Relaxed structures: amorphous Si46Al30Ca24 oxide

A learned potential made each cell by melting and quenching, and DFT then relaxed it at 0 K.

A cell of the glass, with its volume free (Al12Ca9O63Si18), relaxed in r2SCAN+rVV10:
102
Lattice="10.9582 0 0 0 10.9582 0 0 0 10.9582" pbc="T T T"
Al 4.025 10.045 0.031
Al 7.101 10.294 0.043
O 3.112 6.396 0.169
Si 10.702 1.889 0.374
O 7.488 3.904 0.373
Al 10.127 9.951 0.514
Ca 8.82 6.493 0.555
O 0.8 5.202 0.714
O 5.618 9.513 0.69
Si 7.663 2.415 0.937
O 6.678 7 0.951
O 1.168 7.833 1.14
O 9.213 2.047 1.174
Si 1.822 6.397 1.156
O 8.43 10.138 1.15
O 4.216 4.31 1.34
O 0.856 2.145 1.489
O 2.97 10.051 1.515
Al 5.856 8.146 1.914
O 0.071 10.194 1.978
O 6.713 2.389 2.237
Ca 6.167 5.009 2.2
Al 1.439 9.184 2.157
O 4.418 1.093 2.279
Ca 2.259 3.545 2.54
O 9.494 8.061 2.494
O 2.375 6.009 2.694
O 4.5 7.484 2.778
Al 8.524 9.511 2.816
Si 3.403 10.933 2.909
O 8.377 5.769 2.963
O 6.871 8.934 3.143
Si 5.69 1.568 3.21
Ca 10.909 1.293 3.458
Si 9.509 6.837 3.514
O 2.065 0.442 3.637
Si 3.126 7.198 3.582
O 2.088 8.464 3.64
O 10.849 5.981 3.741
O 6.54 0.425 3.906
O 4.222 10.047 3.971
O 9.203 10.573 4.008
O 0.467 3.443 4.088
O 4.926 2.471 4.323
O 6.759 4.122 4.285
Al 5.907 9.834 4.369
Al 7.805 5.46 4.684
Si 10.753 4.7 4.803
O 6.406 6.468 5.034
O 8.881 7.161 4.98
O 3.382 6.681 5.104
Si 5.901 3.305 5.379
O 9.221 4.611 5.434
Si 9.813 10.347 5.498
Ca 1.875 9.955 5.555
O 10.641 8.95 5.651
O 10.818 0.595 5.821
O 5.894 8.992 5.853
O 6.993 2.281 6.09
O 0.618 5.241 6.106
Si 6.262 7.48 6.251
O 5.048 4.033 6.475
Al 9.183 8.083 6.472
O 8.517 9.87 6.467
Si 3.493 6.815 6.718
O 2.786 8.238 7.118
O 7.588 7.428 7.201
O 5.03 6.963 7.254
Si 1.355 4.722 7.429
O 1.665 3.148 7.524
O 2.794 5.556 7.476
Si 7.334 2.159 7.656
O 2.113 10.604 7.827
Ca 9.12 5.332 7.912
O 10.017 7.475 7.932
O 8.625 1.234 7.979
Ca 0.342 1.164 8.1
Ca 3.856 3.381 8.108
Al 8.457 10.458 8.167
O 6.059 1.301 8.323
O 7.514 3.602 8.372
Si 2.487 9.179 8.471
O 10.134 10.016 8.459
O 0.443 5.148 8.72
Si 10.573 8.55 9.006
O 1.211 8.474 9.189
Ca 6.23 7.462 9.429
O 7.376 9.784 9.38
O 7.824 5.873 9.612
O 3.68 9.09 9.576
Al 6.717 4.46 9.774
Si 5.603 1.548 9.868
O 5.386 3.104 9.945
O 5.173 5.458 9.922
O 10.898 2.916 10.092
O 2.767 4.068 10.058
Al 1.013 4.299 10.162
O 4.402 0.643 10.334
O 9.92 8.452 10.51
O 10.602 0.443 10.596
O 6.953 1.193 10.891
Si 3.909 4.972 10.855

A cell of the glass, with its volume free (Al12Ca10O64Si18), relaxed in r2SCAN+rVV10:
104
Lattice="11.2846 0 0 0 11.2846 0 0 0 11.2846" pbc="T T T"
Al 0.414 4.701 0.113
Si 0.785 7.77 0.159
O 8.42 5.663 0.358
Al 3.591 3.557 0.667
O 4.772 6.933 0.661
O 2.314 7.4 0.712
O 8.606 10.288 0.868
Ca 5.249 0.443 1.122
Si 1.651 1.179 1.105
O 5.345 3.409 1.136
O 3.137 1.882 1.165
O 11.206 8.373 1.339
O 7.704 2.374 1.452
Si 3.488 6.579 1.543
O 0.471 2.07 1.786
O 0.088 4.818 1.837
O 3.231 4.972 1.756
Ca 9.81 6.636 1.821
Ca 9.649 1.147 1.99
O 1.761 11.134 2.111
Si 6.479 3.127 2.233
Al 8.426 9.917 2.576
O 4.21 10.309 2.794
Al 0.19 3.45 2.868
O 7.027 4.472 2.854
O 6.984 10.919 2.905
O 8.257 8.237 2.982
O 3.456 7.194 3.061
O 9.868 10.644 3.18
O 5.872 1.965 3.26
Ca 0.224 9.249 3.342
Si 2.796 10.951 3.356
O 9.95 3.067 3.643
Al 3.87 8.756 3.727
Si 6.721 0.756 4.05
O 1.474 3.363 4.042
O 10.479 7.367 3.999
O 2.876 1.013 4.221
O 2.36 9.619 4.209
Ca 3.21 4.912 4.3
O 8.179 1.413 4.368
Al 7.109 5.127 4.431
Si 8.965 7.71 4.391
O 5.43 5.58 4.732
O 8.126 6.42 4.825
Si 8.977 2.726 4.886
O 4.997 8.317 4.987
Si 2.103 2.234 5.054
O 5.983 0.226 5.37
O 7.862 3.828 5.359
O 8.833 8.877 5.52
O 3.329 3.047 5.708
Si 5.019 6.824 5.687
O 1.047 1.495 6.008
O 9.761 2.495 6.291
O 3.556 6.369 6.253
Ca 6.683 9.45 6.283
Ca 4.641 1.592 6.694
Al 10.812 1.148 6.772
O 6.157 7.024 6.812
O 9.977 10.957 6.774
Al 9.78 9.273 7.006
Ca 8.304 3.822 7.598
O 11.241 8.635 7.689
O 6.322 2.655 7.789
Al 3.025 6.322 7.967
O 8.52 8.424 7.979
O 5.901 0.157 8.313
O 2.403 7.931 8.283
O 2.291 4.816 8.426
Al 5.748 7.315 8.451
O 5.354 9.014 8.469
O 1.752 10.562 8.457
O 8.417 1.345 8.56
O 11.065 1.339 8.625
Si 1.226 9.019 8.574
Si 6.772 1.485 8.769
O 2.563 2.154 8.844
O 9.204 5.901 9.011
O 4.409 6.457 9.06
Al 1.472 0.824 9.225
Si 8.527 7.397 9.218
Si 9.727 0.872 9.469
Si 2.709 3.664 9.468
Si 5.785 10.229 9.452
O 6.995 6.965 9.562
O 9.8 10.566 9.738
O 7.855 3.846 9.962
O 7.281 10.001 9.976
O 4.145 3.843 10.242
O 1.105 8.811 10.23
O 6.546 1.522 10.38
Si 9.055 4.937 10.388
Ca 3.632 8.345 10.352
O 10.361 4.031 10.513
O 9.128 8.184 10.523
O 4.739 10.38 10.647
Si 8.728 9.754 10.669
O 1.244 0.686 10.934
O 9.426 1.545 10.903
O 1.851 3.799 10.921
Ca 5.955 5.348 10.898
O 0.206 6.371 10.919
Al 7.913 2.42 11.021

A cell of the glass, with its volume free (Al12Ca9O63Si18), relaxed in r2SCAN+rVV10:
102
Lattice="11.0494 0 0 0 11.0494 0 0 0 11.0494" pbc="T T T"
O 10.93 7.165 0.041
O 5.008 3.249 0.313
O 2.704 10.817 0.271
O 10.341 3.297 0.359
Al 4.296 10.286 0.491
O 8.99 1.022 0.597
Al 1.061 11.023 0.562
O 4.402 8.518 0.695
Si 10.311 8.486 0.797
Si 5.837 7.745 0.893
O 0.398 9.519 1.107
Ca 6.422 1.881 1.205
Si 10.118 1.977 1.334
O 1.887 5.852 1.649
O 6.894 8.768 1.621
O 5.157 0.081 1.726
O 0.431 1.161 1.682
O 5.726 6.422 1.851
Ca 4.061 4.593 2.037
O 9.386 7.997 2.045
Ca 9.951 4.793 2.095
O 9.657 2.584 2.75
Si 8.049 8.719 2.744
O 5.536 2.994 2.928
O 8.396 10.21 3.207
O 8.3 5.476 3.295
Al 6.675 6.11 3.338
Al 1.443 6.216 3.273
Al 4.855 10.946 3.417
O 1.348 7.903 3.663
O 7.55 7.663 3.902
O 2.488 4.995 3.993
O 10.852 5.641 4.01
O 3.504 0.789 4.054
O 6.3 0.83 4.139
O 5.035 9.357 4.056
Ca 10.974 1.391 4.34
O 5.464 5.311 4.297
Si 5.971 2.5 4.367
Al 9.129 6.672 4.456
Al 7.738 10.961 4.608
O 9.992 8.196 4.833
O 7.362 3.107 4.902
Si 0.554 8.522 4.9
O 2.219 2.726 5.217
O 3.954 7.161 5.205
O 0.49 10.159 5.212
Si 4.23 8.747 5.331
O 8.855 0.992 5.435
Si 3.449 1.634 5.42
Si 2.367 4.349 5.442
O 2.866 9.503 5.538
O 4.855 2.458 5.556
O 9.947 3.221 5.667
Al 10.537 4.872 5.65
Si 4.815 5.862 5.697
O 7.608 9.761 5.839
Si 8.502 2.536 5.892
O 9.172 5.873 6.071
O 1.085 4.767 6.349
O 3.653 4.813 6.324
O 0.985 7.794 6.333
Al 1.821 10.527 6.508
O 3.036 0.8 6.732
O 5.184 8.9 6.664
O 5.914 6.153 6.767
Ca 9.705 9.682 6.863
Si 6.615 9.447 7.062
O 0.427 0.506 7.247
O 7.806 2.669 7.362
Ca 7.657 5.908 7.83
O 6.329 10.919 7.755
Si 1.345 8.076 7.902
O 7.566 8.554 8.049
O 1.883 9.588 8.047
Ca 2.197 4.774 8.47
O 10.825 7.988 8.531
Si 10.837 0.998 8.636
O 10.758 2.602 8.653
O 2.131 6.991 8.749
O 9.397 0.204 8.768
Si 7.2 3.017 8.836
O 5.845 3.893 8.893
Ca 2.858 0.73 9.115
O 3.384 2.901 9.17
Si 6.268 0.147 9.322
O 10.888 5.27 9.296
O 8.354 3.911 9.52
O 8.788 6.847 9.602
Si 10.386 6.79 9.569
O 6.893 1.624 9.667
Al 10.082 3.751 9.731
Al 7.787 8.346 9.822
Si 4.494 3.813 9.944
O 0.575 0.528 9.991
O 4.835 10.968 9.967
O 7.267 10.203 10.133
O 3.77 5.243 10.213
Al 8.894 10.872 10.402
O 6.443 7.484 10.488
O 9.272 9.161 10.754
Ca 2.635 7.034 10.996

A cell of the glass, with its volume free (Al12Ca9O63Si18), relaxed in r2SCAN+rVV10:
102
Lattice="11.1895 0 0 0 11.1895 0 0 0 11.1895" pbc="T T T"
Ca 6.864 0.794 0.117
O 6.371 3.151 0.111
Al 9.687 9.889 0.225
O 10.517 0.209 0.274
Si 1.796 2.549 0.343
O 8.712 2.302 0.424
O 5.469 8.658 0.382
O 7.869 9.856 0.434
Si 8.708 6.427 0.499
O 3.042 9.69 0.571
O 0.242 2.912 0.717
Si 3.901 8.319 0.754
O 2.062 1.021 0.87
O 8.173 4.952 0.873
Al 3.551 0.13 0.989
Si 7.681 3.415 0.961
Al 10.233 1.686 1.102
O 2.656 3.655 1.12
Si 6.877 8.809 1.155
O 7.579 7.345 1.277
O 10.048 6.522 1.431
Ca 0.851 5.138 1.557
O 10.248 9.124 1.693
O 3.796 7.843 2.315
O 4.623 0.14 2.352
Si 10.57 7.767 2.423
O 7.612 3.208 2.63
O 7.08 0.688 2.745
O 9.672 1.473 2.75
O 0.937 7.392 2.678
O 6.433 9.306 2.674
Ca 3.701 3.184 3.025
Si 5.905 10.806 3.148
Si 8.215 1.782 3.291
O 10.523 4.558 3.26
Ca 8.608 5.426 3.313
Al 2.395 8.043 3.431
O 9.57 7.559 3.704
O 1.997 4.818 3.754
Ca 5.338 7.137 4.073
O 2.295 9.62 4.086
O 4.474 4.835 4.426
Al 0.447 4.495 4.528
O 3.094 7.042 4.728
O 5.513 10.734 4.708
O 6.968 5.844 4.767
O 8.512 10.201 4.78
O 8.149 1.857 4.912
O 3.045 2.195 4.934
Si 3.045 5.424 4.879
Al 9.526 8.849 4.905
O 0.976 0.452 5.146
O 11.163 9.156 5.18
O 0.46 2.935 5.311
Si 1.304 10.049 5.299
Si 1.627 1.839 5.614
Al 8.36 0.34 5.81
O 0.195 5.64 5.872
O 6.447 8.553 5.853
Si 5.78 10.043 6.138
Si 7.155 5.247 6.248
O 8.944 7.798 6.327
O 2.622 4.902 6.356
O 8.81 5.083 6.368
Ca 9.7 3.068 6.466
Ca 4.207 3.18 6.648
Al 10.004 6.373 6.655
O 6.362 3.976 6.788
O 1.878 9.857 6.772
O 6.936 11.022 6.85
O 9.518 0.773 7.019
Si 7.431 7.919 7.031
O 4.59 9.789 7.125
O 1.919 1.924 7.268
O 6.877 6.446 7.365
Al 1.237 5.425 7.497
Al 3.061 9.747 7.968
O 0.442 3.9 8.069
O 10.935 6.652 8.095
O 7.501 8.825 8.325
O 8.703 2.685 8.535
Si 9.445 1.26 8.592
O 4.868 2.118 8.561
Si 1.056 2.492 8.555
Al 7.259 10.5 8.581
O 2.42 5.999 8.677
O 11.054 1.407 8.956
Ca 6.649 3.468 8.999
O 3.179 11.155 9.043
O 2.357 8.627 9.147
O 8.55 0.17 9.396
Si 4.525 0.799 9.422
O 5.879 11.037 9.42
Al 10.62 7.398 9.678
Si 2.272 7.127 9.799
O 1.978 2.57 9.889
O 10.468 9.097 10.055
O 9.061 6.689 10.182
Ca 1.162 10.519 10.313
O 0.859 6.88 10.602
O 4.522 1.031 11.043
O 3.43 7.112 10.975

A cell of the glass, with its volume free (Al10Ca10O61Si18), relaxed in r2SCAN+rVV10:
99
Lattice="11.0661 0 0 0 11.0661 0 0 0 11.0661" pbc="T T T"
Al 9.338 6.911 0.12
Ca 3.455 10.542 0.145
Si 0.28 9.015 0.377
O 5.852 10.55 0.45
Si 6.516 0.964 0.543
O 3.576 3.496 0.739
Si 2.375 2.321 0.752
O 0.953 3.07 0.84
O 0.472 10.522 0.892
Ca 3.909 5.705 1.5
O 0.519 7.939 1.598
O 2.599 1.113 1.833
O 9.273 6.705 1.826
O 3.903 9.133 1.885
O 6.647 1.311 2.106
Al 1.172 0.177 2.325
Si 10.5 7.279 2.648
Ca 11.032 3.254 3.022
Ca 5.782 10.366 2.96
O 5.218 4.416 3.064
Si 2.972 8.829 3.132
O 0.12 5.963 3.288
O 1.737 9.862 3.319
O 0.237 1.124 3.386
O 2.578 4.549 3.395
O 2.73 7.237 3.411
Ca 6.817 2.782 3.69
O 10.074 8.502 3.67
Al 1.684 5.949 3.95
O 7.521 9.606 3.999
Si 4.019 4.089 4.077
O 3.952 2.469 4.333
O 9.029 2.791 4.284
O 3.952 9.173 4.469
Si 8.767 8.85 4.612
Ca 0.242 10.841 5.078
O 5.686 0.8 5.214
O 8.373 7.405 5.263
O 0.049 3.803 5.455
O 4.242 4.764 5.524
O 3.032 0.342 5.584
Si 4.252 1.463 5.561
Si 9.732 2.886 5.733
O 1.486 6.013 5.679
Si 3.223 9.829 5.767
O 9.373 9.808 5.836
O 1.786 9.143 6.061
Ca 3.497 6.983 6.152
O 10.31 1.47 6.376
Si 1.001 4.669 6.503
O 6.167 6.821 6.544
Si 7.762 7.22 6.742
Ca 7.098 10.919 6.733
O 8.765 3.562 6.801
O 4.228 9.262 6.923
O 4.143 2.149 7.026
O 2.271 3.893 6.986
Al 3.991 3.987 7.251
O 6.042 4.258 7.491
O 8.522 6.099 7.594
O 7.876 8.606 7.585
Al 1.017 8.805 7.646
Al 9.516 9.441 7.616
Si 5.656 5.83 7.731
O 0.115 5.045 7.796
O 4.073 5.74 7.839
O 10.54 7.952 7.817
O 0.125 10.367 7.79
Al 11.021 1.087 7.973
Al 7.578 3.532 8.033
O 7.418 1.785 8.3
Al 10.098 6.286 8.334
O 2.197 7.686 8.259
O 1.332 1.984 8.367
Si 4.432 9.879 8.445
O 5.944 10.299 8.556
O 3.364 11.049 8.614
Al 3.023 1.741 8.692
O 8.69 10.633 8.662
O 3.996 3.327 9.138
O 6.206 6.486 9.081
O 9.929 1.784 9.219
Si 8.48 1.057 9.292
O 7.766 4.305 9.616
O 4.082 8.767 9.626
Ca 0.202 3.682 9.765
Si 2.721 7.767 9.804
O 10.194 5.92 10.046
Ca 7.141 9.113 9.985
Si 6.879 5.51 10.209
O 1.578 8.835 10.421
O 2.742 1.523 10.469
Si 4.711 3.392 10.606
O 2.999 6.551 10.747
O 7.954 0.902 10.813
O 5.623 2.085 10.816
O 9.882 8.602 10.817
O 5.573 4.775 10.941
O 7.598 6.72 10.993

A cell of the glass, with its volume free (Al12Ca9O61Si17), relaxed in r2SCAN+rVV10:
99
Lattice="10.9167 0 0 0 10.9167 0 0 0 10.9167" pbc="T T T"
O 5.131 9.412 0.131
O 9.609 1.655 0.178
Si 6.706 8.72 0.232
Si 4.27 3.96 0.454
O 0.168 10.483 0.508
Ca 0.502 5.526 0.62
O 6.309 7.181 0.575
Si 3.83 8.48 0.644
Si 0.104 1.161 0.746
O 2.622 9.62 0.777
O 4.482 2.401 1.008
O 0.603 7.811 1.004
Si 1.041 9.35 1.217
O 7.612 9.434 1.356
Ca 7.977 3.038 1.515
O 4.797 5.043 1.463
O 10.107 4.012 1.678
O 4.121 7.752 2.019
Al 5.468 6.516 2.208
O 0.321 1.644 2.296
Si 4.55 2.095 2.674
Al 0.366 7.635 2.787
O 0.717 9.398 2.829
Si 10.588 3.08 2.875
O 4.161 0.567 2.968
O 6.123 2.491 2.962
O 9.91 6.61 3.035
Si 7.636 9.718 2.968
O 8.455 0.198 3.134
O 3.382 3.037 3.213
O 7.12 6.356 3.222
O 1.677 6.732 3.407
O 9.145 2.621 3.538
O 6.144 9.728 3.454
O 8.541 8.6 3.734
Si 8.524 6.973 3.815
O 0.696 3.694 3.941
O 4.684 6.339 3.877
Al 3.222 7.387 4.02
O 3.265 9.154 4.202
Al 4.666 10.225 4.183
Si 8.941 1.169 4.356
Al 2.312 3.254 4.506
Ca 1.481 10.732 4.476
Al 6.537 2.742 4.665
Al 6.046 6.08 4.975
O 10.303 0.768 5.052
O 6.661 4.404 5.14
O 7.668 1.522 5.289
Ca 0.706 5.795 5.317
O 8.828 6.332 5.309
O 2.658 4.57 5.541
O 6.479 7.74 5.462
O 5.155 2.427 5.664
O 2.757 7.1 5.768
O 2.073 2.109 5.901
O 4.765 10.53 5.881
O 1.113 9.978 6.525
Al 5.415 3.892 6.611
Al 3.443 5.741 6.643
O 5.205 5.691 6.593
Ca 3.367 9.05 6.758
Si 9.087 6.553 6.937
O 10.463 7.442 6.883
Ca 6.132 0.809 7.031
Si 6.639 8.233 6.969
Ca 0.148 1.01 7.114
Si 2.335 3.261 7.094
O 0.937 4.147 7.211
O 7.482 9.644 7.194
O 3.782 3.869 7.513
O 7.745 7.156 7.641
Al 0.312 8.861 7.609
O 9.379 5.188 7.696
O 6.51 3.354 7.881
O 5.322 8.265 7.882
O 9.77 2.446 8.293
Al 10.493 4.05 8.305
O 3.192 6.306 8.277
O 9.887 9.707 8.421
O 2.075 2.347 8.553
O 1.781 8.576 8.592
Si 8.289 9.865 8.63
O 7.94 0.483 8.936
Ca 5.358 6.382 9.067
Si 2.189 7.134 9.229
O 5.203 1.5 9.265
Si 6.043 2.868 9.332
Al 8.757 1.864 9.562
O 0.901 6.337 9.618
O 7.544 8.933 9.774
O 0.302 3.848 9.932
Si 1.664 3.017 9.986
O 5.19 4.112 10.027
O 7.408 2.798 10.256
O 3.365 7.437 10.419
Ca 3.893 0.546 10.705
O 2.707 3.987 10.837
O 1.492 1.661 10.902
